Relaxed structures from a DFT study of these cases:
- (benzene)(1,3-cyclohexadiene)ruthenium adsorbed on a full inhibitor layer of acetic acid (bound by AcOH + OH* → C2H3O2* + H2O; 3.4 per nm²) on amorphous SiO2 with 4.1 OH per nm²
- the reaction O-H* + Ru(C6H6)(chd) → O-Ru(C6H6)(chd·H)* (Ru(C6H6)(chd) = (benzene)(1,3-cyclohexadiene)ruthenium) at a full inhibitor layer of acetic acid (bound by AcOH + OH* → C2H3O2* + H2O; 3.4 per nm²) on amorphous SiO2 with 4.1 OH per nm²
- the reaction Ru(C6H6)(chd) → Ru(C6H6)* + chd (Ru(C6H6)(chd) = (benzene)(1,3-cyclohexadiene)ruthenium) at a full inhibitor layer of acetic acid (bound by AcOH + OH* → C2H3O2* + H2O; 3.4 per nm²) on amorphous SiO2 with 4.1 OH per nm²
- the reaction [C2H3O2]* + Ru(C6H6)(chd) → [C2H3O2]Ru(C6H6)* + chd (Ru(C6H6)(chd) = (benzene)(1,3-cyclohexadiene)ruthenium) at a full inhibitor layer of acetic acid (bound by AcOH + OH* → C2H3O2* + H2O; 3.4 per nm²) on amorphous SiO2 with 4.1 OH per nm²
- (benzene)(1,3-cyclohexadiene)ruthenium adsorbed on a full inhibitor layer of acetic acid (bound by AcOH + OH* → C2H3O2* + H2O; 3.4 per nm²), less one molecule per cell, on amorphous SiO2 with 4.1 OH per nm²
- the reaction O-H* + Ru(C6H6)(chd) → O-Ru(C6H6)(chd·H)* (Ru(C6H6)(chd) = (benzene)(1,3-cyclohexadiene)ruthenium) at a full inhibitor layer of acetic acid (bound by AcOH + OH* → C2H3O2* + H2O; 3.4 per nm²), less one molecule per cell, on amorphous SiO2 with 4.1 OH per nm²
- the reaction [C2H3O2]* + Ru(C6H6)(chd) → [C2H3O2]Ru(C6H6)* + chd (Ru(C6H6)(chd) = (benzene)(1,3-cyclohexadiene)ruthenium) at a full inhibitor layer of acetic acid (bound by AcOH + OH* → C2H3O2* + H2O; 3.4 per nm²), less one molecule per cell, on amorphous SiO2 with 4.1 OH per nm²
- the reaction Ru(C6H6)(chd) → Ru(C6H6)* + chd (Ru(C6H6)(chd) = (benzene)(1,3-cyclohexadiene)ruthenium) at a full inhibitor layer of acetic acid (bound by AcOH + OH* → C2H3O2* + H2O; 3.4 per nm²), less one molecule per cell, on amorphous SiO2 with 4.1 OH per nm²

They can include metastable forms and reference structures, such as a clean host or a free molecule. Learned potentials proposed many of the starting structures, and made any amorphous part.

A slab (C10H22O65Si29), relaxed in r2SCAN+rVV10 with the first 34 atoms held:
126
Lattice="12.0481 0 0 -0.1842 12.0409 0 0 0 27.5" pbc="T T F"
H 6.495 8.504 6
H 1.397 2.37 6.221
H 5.891 4.253 6.189
H 11.44 11.547 6.235
O 0.269 11.591 6.618
O 0.771 2.226 6.933
O 8.161 3.645 7.092
H 10.633 4.226 7.212
Si 6.606 3.958 7.436
Si 6.571 8.685 7.449
Si 0.771 0.764 7.654
O 7.192 10.182 7.743
H 2.94 4.14 7.884
Si 9.444 3.98 8.027
O 5.941 2.668 8.148
O 7.549 7.546 8.092
O 5.076 8.57 8.086
O 2.237 0.405 8.21
O 6.488 5.182 8.481
O 9.145 0.083 8.704
O 11.695 0.874 8.784
O 9.067 5.368 8.81
O 3.884 10.753 8.875
O 9.703 2.679 8.951
Si 7.654 6.183 8.968
Si 7.948 10.878 9
Si 3.326 0.06 9.347
Si 10.2 1.178 9.301
Si 4.285 9.267 9.312
O 8.806 9.659 9.647
O 2.968 8.441 9.835
O 6.863 11.426 10.101
O 5.329 9.28 10.562
O 2.308 11.819 10.685
Si 3.002 4.299 9.328
O 2.996 5.893 9.479
O 4.47 1.165 9.662
Si 5.355 2.52 9.66
O 4.372 3.748 9.987
O 1.789 3.58 10.129
O 7.311 6.462 10.52
Si 2.843 7.027 10.589
O 6.534 2.645 10.777
O 10.354 1.113 10.905
Si 9.197 9.474 11.213
O 1.415 6.794 11.322
O 10.685 10.012 11.457
O 11.74 3.3 11.575
O 4.136 7.041 11.588
Si 1.313 3.325 11.66
O 9.011 7.964 11.741
Si 7.112 11.486 11.715
O 9.043 3.179 11.772
Si 10.463 2.381 11.921
Si 4.973 8.407 11.92
O 7.94 0.878 12.035
Si 7.602 2.452 11.976
Si 7.67 7.078 11.963
Si 2.008 0.304 12.127
O 8.189 10.367 12.092
O 1.968 1.932 12.205
O 0.321 11.831 12.335
O 6.409 7.959 12.522
O 1.763 4.576 12.61
Si 1.229 6.106 12.796
Si 11.434 10.602 12.756
O 5.898 11.302 12.777
O 3.992 9.269 12.87
O 7.968 5.919 13.037
O 0.268 9.358 13.278
O 2.753 11.639 13.251
O 10.757 1.814 13.405
O 11.763 6.083 13.404
O 7.051 2.808 13.465
O 1.974 7.223 13.729
O 10.379 11.23 13.841
H 5.278 6.26 14.019
Si 3.361 10.302 13.951
H 5.62 4.558 14.239
Si 1.161 8.507 14.329
Si 10.235 0.676 14.408
Si 5.915 11.353 14.427
O 9.25 4.239 14.546
Si 8.563 5.693 14.522
O 8.704 1.025 14.738
C 5.243 5.447 14.746
Si 7.349 1.91 14.8
O 6.156 0.838 14.921
Si 11.287 6.559 14.893
O 9.702 6.819 14.854
O 2.261 9.544 14.876
O 7.196 10.447 14.925
O 4.531 10.742 14.948
H 4.218 5.295 15.075
H 9.726 3.88 15.315
O 0.073 7.879 15.363
O 1.585 4.945 15.505
O 7.438 5.956 15.669
O 11.045 0.692 15.854
C 6.098 5.793 15.921
H 9.484 9.957 16.038
O 7.275 2.923 16.091
O 11.533 5.448 16.097
H 8.538 8.495 16.197
C 0.719 4.941 16.345
C 7.389 10.27 16.279
O 10.501 2.756 16.548
C 8.64 9.515 16.568
C 10.894 1.637 16.799
O 5.702 5.964 17.037
O 6.601 10.687 17.081
C 7.623 2.522 17.357
O 8.012 1.408 17.582
H 8.815 9.499 17.64
C 0.879 4.453 17.744
H 1.63 3.667 17.78
H 8.085 4.474 18.032
H 0.121 0.568 18.133
C 11.24 1.136 18.158
H 11.976 4.126 18.154
C 7.476 3.625 18.344
H 1.243 5.294 18.341
H 6.448 3.988 18.353
H 10.44 0.457 18.462
H 11.297 1.956 18.867
H 7.772 3.278 19.329

A slab (C10H22O65Si29), relaxed in r2SCAN+rVV10 with the first 34 atoms held:
126
Lattice="12.0481 0 0 -0.1842 12.0409 0 0 0 27.5" pbc="T T F"
H 6.495 8.504 6
H 1.397 2.37 6.221
H 5.891 4.253 6.189
H 11.44 11.547 6.235
O 0.269 11.591 6.618
O 0.771 2.226 6.933
O 8.161 3.645 7.092
H 10.633 4.226 7.212
Si 6.606 3.958 7.436
Si 6.571 8.685 7.449
Si 0.771 0.764 7.654
O 7.192 10.182 7.743
H 2.94 4.14 7.884
Si 9.444 3.98 8.027
O 5.941 2.668 8.148
O 7.549 7.546 8.092
O 5.076 8.57 8.086
O 2.237 0.405 8.21
O 6.488 5.182 8.481
O 9.145 0.083 8.704
O 11.695 0.874 8.784
O 9.067 5.368 8.81
O 3.884 10.753 8.875
O 9.703 2.679 8.951
Si 7.654 6.183 8.968
Si 7.948 10.878 9
Si 3.326 0.06 9.347
Si 10.2 1.178 9.301
Si 4.285 9.267 9.312
O 8.806 9.659 9.647
O 2.968 8.441 9.835
O 6.863 11.426 10.101
O 5.329 9.28 10.562
O 2.308 11.819 10.685
Si 3.002 4.299 9.328
O 2.996 5.893 9.479
O 4.47 1.165 9.662
Si 5.354 2.521 9.659
O 4.371 3.748 9.987
O 1.789 3.579 10.128
O 7.311 6.462 10.52
Si 2.842 7.027 10.589
O 6.534 2.646 10.776
O 10.353 1.113 10.905
Si 9.197 9.475 11.213
O 1.413 6.793 11.32
O 10.685 10.014 11.459
O 11.74 3.3 11.573
O 4.135 7.04 11.587
Si 1.312 3.324 11.659
O 9.012 7.964 11.741
Si 7.111 11.486 11.715
O 9.043 3.18 11.773
Si 10.463 2.381 11.921
Si 4.973 8.407 11.92
O 7.938 0.878 12.035
Si 7.601 2.452 11.975
Si 7.67 7.078 11.963
Si 2.007 0.303 12.128
O 8.188 10.367 12.092
O 1.968 1.932 12.205
O 0.32 11.831 12.336
O 6.409 7.959 12.522
O 1.762 4.576 12.609
Si 1.227 6.106 12.795
Si 11.432 10.603 12.758
O 5.898 11.301 12.776
O 3.992 9.268 12.87
O 7.972 5.921 13.038
O 0.263 9.358 13.283
O 2.752 11.637 13.251
O 10.758 1.816 13.405
O 11.761 6.082 13.403
O 7.046 2.809 13.463
O 1.972 7.225 13.726
O 10.378 11.233 13.843
Si 3.36 10.3 13.95
H 5.66 4.609 14.148
H 5.231 6.305 14.053
Si 1.159 8.506 14.331
Si 10.231 0.68 14.406
Si 5.913 11.352 14.426
Si 8.559 5.693 14.526
O 9.242 4.237 14.55
O 8.7 1.027 14.733
C 5.244 5.44 14.718
Si 7.344 1.911 14.797
O 6.152 0.839 14.919
Si 11.288 6.554 14.895
O 9.703 6.813 14.864
O 2.26 9.543 14.877
O 7.199 10.454 14.928
O 4.531 10.739 14.948
H 4.23 5.218 15.041
H 9.713 3.877 15.322
O 0.074 7.874 15.367
O 1.591 4.943 15.491
O 7.427 5.957 15.667
O 11.036 0.696 15.857
C 6.091 5.754 15.909
O 7.271 2.92 16.093
O 11.539 5.436 16.093
H 8.671 8.593 16.072
H 9.506 10.126 16.167
C 0.724 4.924 16.33
C 7.388 10.273 16.282
O 10.477 2.755 16.553
C 8.664 9.561 16.573
C 10.872 1.637 16.804
O 5.687 5.876 17.029
O 6.584 10.661 17.082
C 7.613 2.502 17.354
O 7.992 1.381 17.567
H 8.772 9.432 17.645
H 1.596 3.581 17.725
C 0.889 4.408 17.72
H 0.103 0.587 18.149
H 11.981 4.125 18.149
H 8.092 4.442 18.053
C 11.208 1.134 18.164
H 1.318 5.216 18.318
C 7.475 3.593 18.355
H 6.451 3.965 18.368
H 10.42 0.434 18.452
H 11.236 1.95 18.879
H 7.77 3.231 19.335

A slab (C16H28O65RuSi29), relaxed in r2SCAN+rVV10 with the first 34 atoms held:
139
Lattice="12.0481 0 0 -0.1842 12.0409 0 0 0 30" pbc="T T F"
H 6.495 8.504 6
H 1.397 2.37 6.221
H 5.891 4.253 6.189
H 11.44 11.547 6.235
O 0.269 11.591 6.618
O 0.771 2.226 6.933
O 8.161 3.645 7.092
H 10.633 4.226 7.212
Si 6.606 3.958 7.436
Si 6.571 8.685 7.449
Si 0.771 0.764 7.654
O 7.192 10.182 7.744
H 2.94 4.14 7.884
Si 9.444 3.98 8.027
O 5.941 2.668 8.148
O 7.549 7.546 8.092
O 5.076 8.57 8.086
O 2.237 0.405 8.21
O 6.488 5.182 8.481
O 9.145 0.083 8.704
O 11.695 0.874 8.784
O 9.067 5.368 8.81
O 3.884 10.753 8.875
O 9.703 2.679 8.951
Si 7.654 6.183 8.968
Si 7.948 10.878 9.001
Si 3.326 0.06 9.346
Si 10.2 1.178 9.301
Si 4.285 9.267 9.312
O 8.806 9.659 9.647
O 2.968 8.441 9.835
O 6.863 11.426 10.101
O 5.329 9.28 10.562
O 2.308 11.819 10.685
Si 2.997 4.302 9.327
O 2.988 5.895 9.481
O 4.469 1.167 9.666
Si 5.348 2.527 9.654
O 4.364 3.751 9.985
O 1.787 3.577 10.125
O 7.333 6.457 10.523
Si 2.841 7.029 10.593
O 6.541 2.678 10.747
O 10.342 1.102 10.908
Si 9.217 9.493 11.209
O 1.408 6.794 11.321
O 10.706 10.029 11.455
O 11.745 3.286 11.568
O 4.135 7.04 11.59
O 9.055 3.184 11.743
Si 1.315 3.321 11.657
O 9.03 7.985 11.738
Si 7.111 11.489 11.718
Si 10.463 2.376 11.917
Si 4.986 8.4 11.923
Si 7.597 2.494 11.952
Si 7.699 7.086 11.96
Si 2.011 0.303 12.129
O 7.87 0.907 12.054
O 8.229 10.408 12.088
O 1.975 1.932 12.207
O 0.33 11.829 12.367
O 6.426 7.951 12.506
O 1.759 4.577 12.606
Si 1.22 6.105 12.794
Si 11.417 10.616 12.778
O 5.922 11.214 12.788
O 4.001 9.262 12.873
O 8.036 5.941 13.035
O 2.767 11.636 13.245
O 0.215 9.358 13.333
O 10.745 1.826 13.408
O 7.066 2.933 13.424
O 11.762 6.071 13.425
O 1.962 7.233 13.719
O 10.348 11.256 13.841
Si 3.347 10.285 13.935
H 5.268 5.139 13.991
Si 1.142 8.499 14.346
Si 10.191 0.7 14.411
Si 5.911 11.399 14.427
Si 8.577 5.681 14.536
O 9.247 4.22 14.592
O 6.087 0.936 14.702
O 8.661 1.081 14.714
Si 7.309 1.978 14.725
H 4.076 6.12 14.895
Si 11.311 6.522 14.933
O 9.724 6.779 14.938
O 2.253 9.54 14.867
O 4.52 10.75 14.941
C 5.022 5.589 14.958
O 7.145 10.565 15.091
H 9.717 3.859 15.364
C 6.122 6.512 15.357
O 0.096 7.843 15.404
O 1.65 4.943 15.482
O 6.034 7.694 15.526
O 7.321 5.854 15.557
H 4.95 4.764 15.669
O 10.983 0.705 15.868
O 7.177 2.907 16.072
O 11.59 5.378 16.102
H 2.482 1.071 16.162
C 0.773 4.85 16.308
H 8.578 8.6 16.289
C 7.241 10.231 16.415
H 9.369 10.165 16.389
O 10.392 2.739 16.613
C 10.8 1.62 16.839
C 8.523 9.582 16.766
H 1.471 10.948 17.042
C 2.94 0.661 17.059
Ru 4.45 11.336 17.11
O 6.334 10.454 17.212
H 4.31 2.341 17.326
C 7.463 2.463 17.328
O 7.885 1.359 17.551
H 1.597 3.349 17.567
C 0.93 4.208 17.645
C 2.284 11.444 17.563
C 4.005 1.362 17.681
H 8.592 9.466 17.844
H -0.031 3.934 18.067
H 7.727 4.437 18.06
H 0.165 0.786 18.188
C 11.165 1.097 18.183
C 7.198 3.526 18.343
H 6.133 3.767 18.349
H 1.409 4.936 18.303
H 10.56 0.212 18.384
C 4.69 0.687 18.724
C 2.873 10.838 18.69
H 10.985 1.848 18.946
H 2.481 9.92 19.109
H 5.587 1.113 19.16
C 4.052 11.45 19.197
H 7.504 3.186 19.328
H 4.625 10.955 19.973

A slab (C10H22O65Si29), relaxed in r2SCAN+rVV10 with the first 34 atoms held:
126
Lattice="12.0481 0 0 -0.1842 12.0409 0 0 0 27.5" pbc="T T F"
H 6.495 8.504 6
H 1.397 2.37 6.221
H 5.891 4.253 6.189
H 11.44 11.547 6.235
O 0.269 11.591 6.618
O 0.771 2.226 6.933
O 8.161 3.645 7.092
H 10.633 4.226 7.212
Si 6.606 3.958 7.436
Si 6.571 8.685 7.449
Si 0.771 0.764 7.654
O 7.192 10.182 7.743
H 2.94 4.14 7.884
Si 9.444 3.98 8.027
O 5.941 2.668 8.148
O 7.549 7.546 8.092
O 5.076 8.57 8.086
O 2.237 0.405 8.21
O 6.488 5.182 8.481
O 9.145 0.083 8.704
O 11.695 0.874 8.784
O 9.067 5.368 8.81
O 3.884 10.753 8.875
O 9.703 2.679 8.951
Si 7.654 6.183 8.968
Si 7.948 10.878 9
Si 3.326 0.06 9.347
Si 10.2 1.178 9.301
Si 4.285 9.267 9.312
O 8.806 9.659 9.647
O 2.968 8.441 9.835
O 6.863 11.426 10.101
O 5.329 9.28 10.562
O 2.308 11.819 10.685
Si 3.003 4.295 9.329
O 2.997 5.89 9.475
O 4.473 1.164 9.66
Si 5.353 2.52 9.656
O 4.374 3.749 9.989
O 1.796 3.57 10.133
O 7.306 6.457 10.519
Si 2.842 7.024 10.584
O 6.542 2.645 10.762
O 10.337 1.104 10.908
Si 9.199 9.473 11.215
O 1.41 6.788 11.307
O 10.687 9.99 11.486
O 11.746 3.28 11.573
O 4.133 7.038 11.584
Si 1.319 3.308 11.664
O 9.004 7.963 11.738
Si 7.107 11.484 11.711
O 9.049 3.177 11.766
Si 10.465 2.371 11.924
Si 4.971 8.404 11.922
Si 7.602 2.464 11.965
Si 7.664 7.078 11.959
Si 1.999 0.287 12.134
O 7.906 0.882 12.072
O 8.193 10.374 12.091
O 1.971 1.919 12.215
O 0.306 11.816 12.297
O 6.408 7.957 12.523
O 1.758 4.571 12.608
O 5.878 11.262 12.745
Si 1.22 6.102 12.78
Si 11.423 10.613 12.781
O 4.005 9.243 12.905
O 7.966 5.923 13.036
O 2.757 11.593 13.225
O 10.738 1.829 13.42
O 7.054 2.863 13.445
O 11.752 6.071 13.387
O 0.238 9.376 13.357
O 1.958 7.222 13.713
O 10.342 11.25 13.842
Si 3.351 10.284 13.968
H 5.604 4.852 14.065
Si 10.231 0.698 14.437
H 5.072 6.497 14.362
Si 1.152 8.488 14.357
Si 5.888 11.376 14.383
Si 8.54 5.719 14.53
O 9.184 4.245 14.619
O 6.128 0.876 14.807
O 8.7 1.07 14.793
Si 7.333 1.939 14.759
C 5.192 5.516 14.827
Si 11.281 6.519 14.887
O 9.701 6.824 14.852
O 2.279 9.5 14.906
O 7.159 10.478 14.932
O 4.528 10.756 14.958
O 0.974 0.266 15.226
H 4.223 5.157 15.166
O 0.083 7.818 15.392
H 9.393 3.912 15.521
O 1.567 4.916 15.485
O 7.413 6.001 15.676
H 9.44 9.589 15.712
O 10.951 0.757 15.929
O 11.478 5.32 16.015
C 6.126 5.642 15.987
C 0.185 0.368 16.131
O 7.162 2.829 16.123
C 0.609 4.674 16.177
C 7.604 10.541 16.221
H 8.242 8.531 16.421
C 8.671 9.534 16.484
O 7.158 11.328 17.017
O 9.156 3.2 17.078
O 5.829 5.505 17.139
C 7.973 2.963 17.198
H 11.717 3.048 17.161
H 1.468 3.085 17.289
C 0.555 3.673 17.279
H 9.093 9.691 17.473
C 0.47 0.06 17.564
H 1.357 12.028 17.723
H 11.871 11.138 17.8
H 0.017 0.802 18.219
H 0.44 4.199 18.23
H 6.813 1.818 18.526
C 7.244 2.82 18.482
H 6.423 3.539 18.493
H 7.916 2.988 19.319

A slab (C16H28O65RuSi29), relaxed in r2SCAN+rVV10 with the first 34 atoms held:
139
Lattice="12.0481 0 0 -0.1842 12.0409 0 0 0 30" pbc="T T F"
H 6.495 8.504 6
H 1.397 2.37 6.221
H 5.891 4.253 6.189
H 11.44 11.547 6.235
O 0.269 11.591 6.618
O 0.771 2.226 6.933
O 8.161 3.645 7.092
H 10.633 4.226 7.212
Si 6.606 3.958 7.436
Si 6.571 8.685 7.449
Si 0.771 0.764 7.654
O 7.192 10.182 7.744
H 2.94 4.14 7.884
Si 9.444 3.98 8.027
O 5.941 2.668 8.148
O 7.549 7.546 8.092
O 5.076 8.57 8.086
O 2.237 0.405 8.21
O 6.488 5.182 8.481
O 9.145 0.083 8.704
O 11.695 0.874 8.784
O 9.067 5.368 8.81
O 3.884 10.753 8.875
O 9.703 2.679 8.951
Si 7.654 6.183 8.968
Si 7.948 10.878 9.001
Si 3.326 0.06 9.346
Si 10.2 1.178 9.301
Si 4.285 9.267 9.312
O 8.806 9.659 9.647
O 2.968 8.441 9.835
O 6.863 11.426 10.101
O 5.329 9.28 10.562
O 2.308 11.819 10.685
Si 3.009 4.294 9.332
O 3.001 5.889 9.482
O 4.473 1.162 9.657
Si 5.358 2.514 9.659
O 4.382 3.747 9.99
O 1.802 3.573 10.14
O 7.289 6.468 10.509
Si 2.839 7.026 10.588
O 6.542 2.614 10.777
O 10.346 1.109 10.907
Si 9.193 9.47 11.216
O 1.405 6.79 11.31
O 10.672 10.007 11.495
O 11.741 3.284 11.569
O 4.13 7.042 11.589
Si 1.315 3.31 11.668
O 9.01 7.954 11.726
Si 7.109 11.48 11.71
O 9.041 3.17 11.786
Si 10.464 2.372 11.928
Si 7.661 7.082 11.944
Si 4.971 8.407 11.925
Si 7.606 2.429 11.979
Si 2.003 0.286 12.138
O 7.958 0.857 12.066
O 8.163 10.342 12.093
O 1.97 1.92 12.217
O 0.31 11.816 12.299
O 6.409 7.957 12.522
O 1.739 4.575 12.616
O 5.87 11.318 12.744
Si 1.198 6.106 12.783
Si 11.42 10.621 12.787
O 4.01 9.251 12.904
O 7.965 5.906 12.993
O 2.763 11.591 13.226
O 10.747 1.837 13.426
O 11.724 6.085 13.381
O 0.228 9.377 13.356
O 7.036 2.775 13.464
H 5.064 6.006 13.749
O 1.937 7.219 13.721
O 10.351 11.266 13.855
Si 3.353 10.281 13.976
H 5.633 4.419 14.226
Si 1.138 8.49 14.362
Si 5.915 11.32 14.385
Si 10.258 0.712 14.46
Si 8.489 5.734 14.505
O 9.123 4.255 14.621
C 5.15 5.322 14.598
Si 7.351 1.917 14.814
O 6.213 0.784 14.94
O 8.746 1.106 14.864
Si 11.24 6.534 14.879
O 9.654 6.828 14.853
O 2.268 9.502 14.905
O 7.21 10.445 14.852
H 4.146 5.107 14.961
O 4.535 10.749 14.962
O 1.03 0.288 15.215
O 0.052 7.824 15.388
H 9.41 3.957 15.507
O 1.517 4.896 15.493
O 7.285 6.03 15.564
C 5.94 5.957 15.681
O 11.012 0.773 15.936
C 7.426 9.64 15.93
H 9.503 10.013 15.867
O 11.426 5.326 16.002
C 0.245 0.376 16.125
O 7.074 2.875 16.123
C 0.551 4.672 16.179
O 6.599 8.775 16.221
C 8.722 9.857 16.615
O 5.408 6.402 16.699
C 7.838 3.31 17.15
O 9.053 3.268 17.116
H 11.622 3.086 17.203
H 8.936 8.982 17.231
H 1.375 3.071 17.301
C 0.479 3.686 17.296
H 8.7 10.746 17.256
C 0.534 0.041 17.552
H 1.421 11.992 17.703
H -0.124 11.122 17.775
Ru 6.213 7.792 18.024
H 7.046 5.01 18.101
H 0.096 0.779 18.221
H 0.399 4.231 18.239
H 6.022 3.566 18.262
C 7.052 3.914 18.252
H 6.761 10.472 19.059
H 7.55 3.725 19.201
H 4.31 9.956 19.162
C 6.436 9.478 19.35
C 5.042 9.187 19.378
H 3.614 7.566 19.546
C 4.657 7.856 19.608
C 7.427 8.506 19.684
H 8.474 8.786 19.698
C 5.646 6.861 19.881
H 5.329 5.83 19.997
C 7.029 7.18 19.977
H 7.757 6.423 20.245

A slab (C20H34O64RuSi29), relaxed in r2SCAN+rVV10 with the first 34 atoms held:
148
Lattice="12.0481 0 0 -0.1842 12.0409 0 0 0 30" pbc="T T F"
H 6.495 8.504 6
H 1.397 2.37 6.221
H 5.891 4.253 6.189
H 11.44 11.547 6.235
O 0.269 11.591 6.618
O 0.771 2.226 6.933
O 8.161 3.645 7.092
H 10.633 4.226 7.212
Si 6.606 3.958 7.436
Si 6.571 8.685 7.449
Si 0.771 0.764 7.654
O 7.192 10.182 7.744
H 2.94 4.14 7.884
Si 9.444 3.98 8.027
O 5.941 2.668 8.148
O 7.549 7.546 8.092
O 5.076 8.57 8.086
O 2.237 0.405 8.21
O 6.488 5.182 8.481
O 9.145 0.083 8.704
O 11.695 0.874 8.784
O 9.067 5.368 8.81
O 3.884 10.753 8.875
O 9.703 2.679 8.951
Si 7.654 6.183 8.968
Si 7.948 10.878 9.001
Si 3.326 0.06 9.346
Si 10.2 1.178 9.301
Si 4.285 9.267 9.312
O 8.806 9.659 9.647
O 2.968 8.441 9.835
O 6.863 11.426 10.101
O 5.329 9.28 10.562
O 2.308 11.819 10.685
Si 2.997 4.3 9.327
O 3.001 5.894 9.468
O 4.472 1.164 9.663
Si 5.35 2.524 9.657
O 4.365 3.747 9.987
O 1.784 3.583 10.129
O 7.322 6.458 10.525
Si 2.845 7.023 10.583
O 6.533 2.665 10.767
O 10.338 1.103 10.906
Si 9.203 9.487 11.216
O 1.414 6.78 11.306
O 10.686 10.026 11.481
O 11.737 3.283 11.573
O 4.138 7.035 11.582
Si 1.308 3.318 11.659
O 9.015 7.977 11.743
Si 7.109 11.491 11.71
O 9.045 3.182 11.762
Si 10.457 2.368 11.927
Si 4.979 8.399 11.918
Si 7.596 2.476 11.967
Si 7.681 7.083 11.965
Si 2.005 0.296 12.13
O 7.893 0.894 12.054
O 8.198 10.386 12.095
O 1.966 1.925 12.205
O 0.329 11.81 12.361
O 6.415 7.958 12.52
O 1.76 4.569 12.612
O 5.883 11.263 12.748
Si 1.23 6.103 12.785
Si 11.417 10.605 12.8
O 4.005 9.251 12.887
O 7.994 5.938 13.05
O 2.765 11.631 13.244
O 0.205 9.336 13.345
O 10.732 1.812 13.408
O 11.767 6.069 13.399
O 7.054 2.866 13.455
O 1.972 7.236 13.701
Si 3.355 10.29 13.946
O 10.381 11.246 13.886
H 5.527 5.043 13.988
Si 1.145 8.484 14.352
Si 5.889 11.379 14.385
Si 10.254 0.698 14.473
Si 8.561 5.708 14.546
H 5.114 6.67 14.509
O 9.203 4.228 14.597
O 8.683 1.016 14.732
Si 7.345 1.914 14.748
O 6.11 0.882 14.808
C 5.175 5.631 14.839
Si 11.312 6.494 14.912
O 9.729 6.792 14.9
O 2.25 9.538 14.865
O 4.521 10.762 14.945
O 7.137 10.467 14.957
H 4.194 5.29 15.159
O 0.109 7.799 15.409
H 9.483 3.883 15.466
O 1.645 5.02 15.489
O 7.423 5.959 15.683
H 9.36 9.465 15.737
O 11.042 0.817 15.88
O 11.534 5.273 16.017
C 6.143 5.536 15.971
O 7.245 2.759 16.151
C 0.708 4.702 16.18
C 7.601 10.549 16.239
H 5.267 8.718 16.32
H 3.005 7.511 16.426
H 10.645 1.448 16.496
H 8.108 8.519 16.525
C 8.608 9.491 16.527
H 2.537 11.487 16.59
H 0.609 2.683 16.752
O 9.31 2.912 17.004
O 7.209 11.392 17.008
O 5.891 5.17 17.081
C 8.109 2.798 17.181
C 0.74 3.654 17.239
C 4.895 8.283 17.244
C 3.631 7.63 17.303
H 9.066 9.666 17.497
C 2.687 11.226 17.629
H 4.862 0.05 17.729
H 1.719 3.654 17.714
H 0.752 10.261 17.836
H -0.057 3.787 17.965
C 1.667 10.547 18.341
C 3.888 11.599 18.283
C 7.441 2.706 18.501
H 6.654 3.46 18.546
C 5.524 8.445 18.523
Ru 3.592 9.391 18.507
H 6.966 1.724 18.57
C 3.232 7.261 18.627
H 6.382 9.114 18.555
H 2.197 6.937 18.738
H 6.369 6.591 19.211
H 8.161 2.838 19.302
H 4.325 5.524 19.264
C 5.575 7.29 19.503
C 4.218 6.577 19.555
C 4.094 11.221 19.63
C 1.89 10.164 19.683
H 5.046 11.431 20.103
H 1.146 9.571 20.2
C 3.1 10.504 20.347
H 5.843 7.678 20.49
H 3.817 6.585 20.572
H 3.268 10.203 21.371
